Relaxed structures from a DFT study of Fe on Si's site in SiO2 (P3221)

They can include metastable forms, forms that only their symmetry keeps from distorting, and reference structures, such as a clean host or a free molecule. Many lattices were held, and may come from another functional. Learned potentials proposed many of the starting structures, and made any amorphous part.

A supercell with the defect (1 Fe, 96 O and 47 Si atoms, charge +1, net moment 5 μB), relaxed in HSE06:
144
Lattice="-12.2981 4.2602 0 -2.4596 -12.7805 0 7.3788 4.2602 10.8321" pbc="T T T"
Si -8.47 -6.283 0.021
Si -10.985 -2.003 0.004
Si -6.087 -1.997 -0.001
Si -8.531 2.227 0.024
Fe -13.381 -5.996 0.118
O -4.604 -10.306 0.622
O -2.154 -6.052 0.559
O -7.007 -6.013 0.625
O -4.627 -1.781 0.639
O -12.001 2.508 0.615
O -11.783 -6.126 0.684
O -9.545 -1.748 0.667
O -7.081 2.493 0.655
O -12.008 -2.523 1.14
O -2.165 -2.507 1.14
O -2.133 -11.038 1.23
O -9.384 -6.838 1.242
O -4.578 -6.734 1.194
O -7.087 -2.502 1.16
O -9.554 1.745 1.166
O -4.61 1.758 1.162
Si -3.657 -10.772 1.829
Si -6.041 -6.502 1.825
Si -1.173 -6.522 1.754
Si -8.533 -2.251 1.818
Si -3.617 -2.266 1.798
Si -11.018 2 1.792
Si -6.062 2.004 1.812
Si -10.817 -6.628 1.919
O -1.676 -7.927 2.38
O 0.743 -3.631 2.432
O -11.439 -7.981 2.496
O -6.559 -7.884 2.465
O -9.054 -3.631 2.466
O -4.125 -3.633 2.479
O -6.586 0.633 2.464
O -1.667 0.62 2.466
O -1.126 -5.403 2.913
O -3.541 -1.136 2.948
O 1.347 -1.124 2.936
O -3.559 -9.635 2.956
O -10.828 -5.478 3.033
O -6.003 -5.38 2.982
O -8.457 -1.13 2.974
O -5.984 3.138 2.953
Si -7.508 -8.511 3.61
Si -2.596 -8.5 3.581
Si -9.948 -4.269 3.643
Si -0.183 -4.279 3.582
Si -5.069 -4.243 3.635
Si -7.53 0.016 3.617
Si -2.611 -0.014 3.621
Si -10.013 4.247 3.618
O -8.456 -7.371 4.244
O -3.508 -7.334 4.199
O 1.372 1.178 4.196
O -10.957 -3.179 4.257
O -1.109 -3.153 4.265
O -6.004 -3.105 4.287
O -3.539 1.132 4.261
O -8.47 1.158 4.254
O -1.67 -9.122 4.742
O 0.76 -4.925 4.717
O -8.996 -4.854 4.804
O -4.153 -4.872 4.809
O -6.599 -0.598 4.784
O -1.676 -0.645 4.772
O -9.147 3.632 4.822
O -4.129 3.635 4.776
Si -8.525 -6.267 5.419
Si -3.605 -6.264 5.4
Si 1.28 -6.289 5.386
Si -6.085 -1.973 5.432
Si -1.153 -2.025 5.415
Si -3.632 2.246 5.424
Si -8.56 2.264 5.423
Si 1.299 2.27 5.386
O -9.546 -1.791 5.995
O 2.75 2.495 6.04
O -7.1 2.575 6.03
O -7.068 -6.06 6.07
O -2.166 -6.016 6.072
O 0.303 -1.787 6.055
O -4.628 -1.727 6.08
O -2.193 2.469 6.102
O -4.605 -6.837 6.533
O 0.285 1.763 6.533
O 0.297 -6.753 6.576
O -2.166 -2.504 6.585
O 2.769 -2.527 6.6
O -7.082 -2.447 6.613
O -4.667 1.743 6.557
O -7.089 6.015 6.559
Si -6.056 -6.618 7.183
Si -1.155 -6.518 7.226
Si -8.573 -2.251 7.19
Si 1.307 -2.262 7.228
Si -3.607 -2.21 7.219
Si -6.117 2.033 7.183
Si -1.147 1.99 7.231
Si 3.753 1.999 7.203
O -6.727 0.66 7.78
O -4.131 4.802 7.841
O -1.668 -7.897 7.873
O -9.054 -3.629 7.86
O -4.167 -3.582 7.893
O 0.789 -3.643 7.871
O -1.618 0.603 7.908
O 3.234 0.628 7.863
O 3.704 -5.364 8.336
O -5.938 -5.509 8.366
O -1.09 -5.396 8.385
O -3.531 -1.124 8.403
O 1.37 -1.131 8.377
O -6.025 3.097 8.39
O -1.066 3.115 8.383
O 3.829 3.124 8.356
Si 4.577 -4.155 8.908
Si 2.306 -8.527 9.009
Si -5.011 -4.381 8.981
Si -0.138 -4.268 9.028
Si 2.287 0.026 9.022
Si -5.075 4.231 9.021
Si -0.14 4.26 9.03
Si -2.567 -0.005 9.058
O -6.051 -3.157 9.525
O 3.678 -3.029 9.6
O 1.339 1.168 9.645
O -5.992 5.394 9.647
O 1.369 -7.397 9.668
O -1.068 -3.128 9.683
O -3.516 1.13 9.686
O -1.086 5.406 9.665
O -6.733 -0.467 10.093
O -4.146 -4.89 10.218
O 0.798 -4.893 10.183
O -1.688 -0.658 10.244
O 3.209 -0.556 10.217
O -4.141 3.627 10.187
O 5.713 3.632 10.159
O 0.78 3.658 10.209
Si 1.302 -6.278 10.822
Si 3.729 -1.953 10.816
Si 6.217 2.247 10.81
